Relaxed structures from a DFT study of the aqueous cleavage of the Si-H bond of Si(OSiH3)3-H (a cluster model of silicon's native oxide) by HF; 3 further explicit waters

They can include metastable forms and fragments. Learned potentials proposed many of the starting structures.

The reactants' complex (1 F, 17 H, 6 O and 4 Si atoms, singlet), relaxed in B3LYP-D4 in a continuum of water:
28
pbc="F F F"
Si 3.016 0.063 -2.133
O 2.019 -1.151 -1.634
Si 0.978 -1.791 -0.57
O -0.559 -1.357 -0.949
Si -1.394 -0.468 -2.079
O 1.305 -1.338 0.951
Si 1.474 -0.196 2.127
H 1.074 -3.252 -0.638
F 0.693 1.404 -0.492
O -1.083 2.674 0.577
O -2.801 1.088 1.864
O -2.247 -1.554 1.391
H 3.595 0.771 -0.97
H 2.277 1.007 -3
H 4.107 -0.564 -2.918
H -0.462 0.119 -3.065
H -2.162 0.586 -1.385
H -2.332 -1.387 -2.765
H 0.208 0.54 2.329
H 1.82 -0.917 3.376
H 2.569 0.739 1.786
H -0.051 1.924 -0.055
H -1.726 2.075 1.057
H -1.61 3.142 -0.089
H -2.742 1.228 2.821
H -2.589 0.13 1.729
H -1.648 -1.569 0.618
H -1.73 -1.946 2.111

The products' complex (1 F, 17 H, 6 O and 4 Si atoms, singlet), relaxed in B3LYP-D4 in a continuum of water:
28
pbc="F F F"
Si -1.347 -2.174 0.301
O -0.738 -0.924 1.194
Si 0.37 0.205 1.453
O -0.056 1.618 0.782
Si 0.576 2.894 -0.082
O 1.875 -0.222 1.101
Si 3.001 -0.901 0.101
H 1.416 -3.38 2.103
F 0.353 0.461 3.042
O -2.066 0.822 -2.407
O -2.916 1.572 0.115
O 0.381 -0.219 -1.625
H -2.27 -1.655 -0.729
H -0.255 -2.953 -0.321
H -2.096 -3.038 1.243
H 1.978 2.598 -0.449
H -0.254 3.089 -1.289
H 0.515 4.099 0.775
H 4.16 -1.263 0.948
H 3.421 0.081 -0.922
H 2.455 -2.117 -0.54
H -3.397 0.86 0.564
H 1.228 -2.961 2.711
H -1.944 1.645 -2.904
H 0.564 -0.964 -2.215
H -2.439 1.106 -1.537
H -0.478 0.144 -1.944
H -2.035 1.579 0.532

An intermediate (1 F, 17 H, 6 O and 4 Si atoms, singlet), relaxed in B3LYP-D4 in a continuum of water:
28
pbc="F F F"
Si 1.48 -1.875 -1.62
O 0.683 -0.782 -0.66
Si -0.017 -0.981 0.859
O -1.601 -1.506 0.861
Si -2.37 -2.951 0.699
O -0.601 0.73 0.862
Si -2.08 1.269 0.342
H 0.768 -0.688 2.075
F 0.563 -2.633 0.929
O 2.147 3.206 -0.264
O 0.643 1.718 -1.882
O 0.965 2.4 1.794
H 1.819 -1.14 -2.863
H 2.734 -2.35 -0.991
H 0.618 -3.028 -1.969
H -1.971 -3.639 -0.553
H -3.823 -2.662 0.646
H -2.1 -3.843 1.854
H -2.438 0.701 -0.978
H -1.967 2.744 0.218
H -3.154 0.967 1.318
H 0.287 1.657 1.412
H 3.075 2.927 -0.313
H 0.609 0.839 -1.436
H 1.662 2.666 -0.952
H 0.97 1.537 -2.777
H 1.575 1.965 2.415
H 1.526 2.752 0.975
